Relaxed point defects in NdTb2Ni2 (C2/m)

Each is one defect in a periodic cell, named by the atoms that it adds and removes. Nearby atoms may have rearranged, and its site needn't be the most stable one. Unless it was free, the lattice is the bulk crystal's, which may come from another functional.

One interstitial H atom (HNd4Ni8Tb8), relaxed in r2SCAN with the lattice free:
21
Lattice="6.9119 -1.8349 -0.2897 0.0077 7.3687 0.0002 3.829 -5.5223 8.9774" pbc="T T T"
Nd 1.778 0.014 0.078
Nd 1.762 3.742 0.066
Ni 6.928 0.042 0.892
Ni 6.862 3.732 1.112
Ni 2.498 1.86 2.199
Ni 2.456 -1.779 2.355
Tb 4.525 0.042 2.734
Tb 4.427 3.726 2.689
Tb 7.582 -1.739 3.106
Tb 7.585 1.84 3.109
H 6.483 0.049 3.787
Tb 3.027 -1.787 5.459
Tb 3.065 1.878 5.488
Tb 6.217 -3.64 5.931
Tb 6.246 0.06 5.916
Ni 8.232 -5.469 6.346
Ni 8.223 -1.797 6.387
Ni 3.846 -3.649 7.501
Ni 3.827 0.049 7.534
Nd 8.959 -3.631 8.538
Nd 8.986 0.046 8.547
